Relaxed point defects in TiGe2O6 (P42/mnm)

Each is one defect in a periodic cell, named by the atoms that it adds and removes. Nearby atoms may have rearranged, and its site needn't be the most stable one. Unless it was free, the lattice is the bulk crystal's, which may come from another functional.

One interstitial F atom (FGe20O60Ti10, charge -1), loosely relaxed in r2SCAN:
91
Lattice="4.4749 0 8.7138 4.4749 -8.9498 0 8.9498 4.4749 0" pbc="T T T"
Ti 4.581 -8.815 0.02
F 4.747 -6.822 0.005
O 7.523 -5.842 0.015
Ti 4.518 -4.706 0.01
Ti 8.918 -4.437 0.013
O 5.841 -3.149 0.014
O 10.32 -3.102 0.015
O 3.113 -1.449 0.012
O 7.549 -1.419 0.016
O 11.775 -1.216 0.015
Ti 8.943 -0.039 0.011
Ti 4.245 0.108 0.017
O 2.045 0.948 0.017
O 10.337 1.349 0.014
O 5.832 1.405 0.012
O 7.594 3.108 0.013
Ge 6.637 -2.238 1.449
Ge 6.726 2.248 1.436
Ge 6.778 -6.744 1.493
O 9.822 -5.371 1.494
O 12.465 -3.659 1.533
O 3.612 -3.636 1.485
O 8.049 -3.596 1.511
Ge 2.262 -2.297 1.459
Ge 11.148 -2.247 1.478
O 5.332 -0.885 1.469
O 9.775 -0.922 1.533
O 8.059 0.875 1.478
O 9.835 3.571 1.489
O 5.455 -5.316 1.581
O 3.718 0.942 1.643
O 5.826 -7.615 2.865
O 12.08 -5.861 2.897
O 7.613 -5.831 2.916
Ge 4.484 -4.456 2.925
Ge 8.963 -4.485 2.916
Ge 13.41 -4.517 2.909
O 5.81 -3.098 2.911
O 10.29 -3.134 2.901
O 3.137 -1.377 2.881
O 7.561 -1.352 2.881
O 12.087 -1.374 2.868
Ge 4.539 -0.056 2.946
Ge 8.921 -0.003 2.912
O 5.889 1.323 2.898
O 10.298 1.334 2.878
O 9.812 -0.872 4.339
O 8.115 -8.123 4.38
Ti 6.72 -6.732 4.373
O 5.316 -5.346 4.375
O 9.804 -5.341 4.367
O 8.097 -3.638 4.363
O 12.585 -3.636 4.365
Ti 6.752 -2.234 4.381
Ti 11.231 -2.241 4.371
O 5.349 -0.863 4.409
O 8.113 0.822 4.378
O 12.568 0.833 4.367
Ti 6.7 2.198 4.366
Ti 11.183 2.23 4.366
O 9.811 3.619 4.364
O 12.097 -5.832 5.827
Ge 8.954 -4.461 5.811
Ge 13.425 -4.49 5.822
O 10.286 -3.098 5.831
O 14.76 -3.134 5.841
Ge 4.453 -0.032 5.844
Ge 9.035 -0.044 5.803
Ge 13.409 -0.006 5.818
O 10.364 1.331 5.839
O 12.079 3.093 5.85
O 7.606 -5.851 5.86
O 5.828 -3.147 5.853
O 7.615 -1.379 5.87
O 12.038 -1.35 5.862
O 5.822 1.34 5.89
O 8.193 0.938 7.105
O 7.979 -8.133 7.215
Ge 11.26 -6.74 7.249
O 14.299 -5.364 7.246
O 9.933 -5.308 7.155
O 12.525 -3.591 7.231
O 14.256 -0.923 7.205
O 8.084 -3.639 7.252
Ge 6.725 -2.298 7.28
Ge 11.115 -2.236 7.295
Ge 15.628 -2.246 7.267
O 5.358 -0.902 7.256
O 9.814 -0.882 7.278
O 12.542 0.874 7.256
Ge 11.2 2.244 7.301

One interstitial F atom (FGe20O60Ti10, charge +1), loosely relaxed in r2SCAN:
91
Lattice="4.4749 0 8.7138 4.4749 -8.9498 0 8.9498 4.4749 0" pbc="T T T"
Ge 6.995 -6.449 1.419
O 9.825 -5.37 1.434
O 8.077 -3.598 1.439
O 12.486 -3.622 1.429
Ge 2.219 -2.236 1.423
Ge 6.724 -2.243 1.418
Ge 11.217 -2.191 1.429
O 5.364 -0.904 1.45
O 9.848 -0.866 1.449
O 8.041 0.867 1.441
O 3.744 0.983 1.381
Ge 6.652 2.174 1.396
O 5.426 -5.397 1.454
O 3.599 -3.606 1.456
O 9.777 3.602 1.487
O 6.395 -7.761 2.544
O 11.99 -5.909 2.814
O 5.839 -3.127 2.832
O 10.316 -3.088 2.819
O 7.603 -1.363 2.834
O 3.116 -1.342 2.817
O 5.806 1.316 2.836
O 10.284 1.359 2.835
O 7.683 -5.716 2.916
Ge 13.213 -4.589 2.912
Ge 4.496 -4.479 2.888
Ge 9.01 -4.41 2.893
O 12.088 -1.34 2.863
Ge 4.47 -0.026 2.869
Ge 8.934 -0.004 2.868
O 14.14 -2.959 3.22
O 8.109 -8.11 4.342
Ti 6.694 -6.755 4.326
O 9.839 -5.303 4.342
O 5.392 -5.248 4.346
O 8.142 -3.58 4.348
Ti 6.718 -2.246 4.328
O 5.324 -0.86 4.332
O 9.785 -0.848 4.322
O 8.069 0.834 4.317
O 12.572 0.867 4.323
Ti 6.642 2.175 4.328
Ti 11.175 2.229 4.311
O 9.772 3.633 4.306
O 12.365 -3.753 4.397
Ti 11.161 -2.229 4.362
O 12.11 -5.871 5.77
O 7.613 -5.843 5.798
Ge 8.952 -4.481 5.787
Ge 13.416 -4.48 5.774
O 5.83 -3.102 5.826
O 10.267 -3.092 5.849
O 14.77 -3.114 5.827
O 12.102 -1.359 5.798
O 7.59 -1.35 5.828
Ge 4.459 -0.023 5.788
Ge 8.925 -0.005 5.77
Ge 13.441 0.018 5.775
O 5.808 1.34 5.827
O 10.274 1.352 5.785
O 12.057 3.12 5.802
Ge 11.237 -6.679 7.15
O 8.062 -8.07 7.221
O 9.856 -5.385 7.202
O 14.33 -5.35 7.191
O 8.062 -3.606 7.218
O 12.543 -3.589 7.196
Ge 6.712 -2.235 7.239
Ge 11.197 -2.234 7.233
Ge 15.689 -2.211 7.223
O 5.352 -0.878 7.217
O 9.85 -0.873 7.18
O 14.331 -0.867 7.201
O 8.035 0.876 7.205
O 12.535 0.884 7.185
Ge 11.169 2.209 7.195
F 10.35 -7.573 8.629
O 12.063 -5.832 8.582
O 10.344 1.363 8.637
O 7.595 -5.857 8.688
Ti 8.963 -4.456 8.691
Ti 13.507 -4.392 8.662
O 10.345 -3.089 8.683
O 14.82 -3.043 8.68
O 7.546 -1.377 8.698
O 12.047 -1.391 8.677
Ti 8.968 -0.042 8.67
Ti 13.427 -0.005 8.674
O 14.797 1.405 8.69
O 12.017 3.052 8.674
Ti 13.328 4.368 8.696
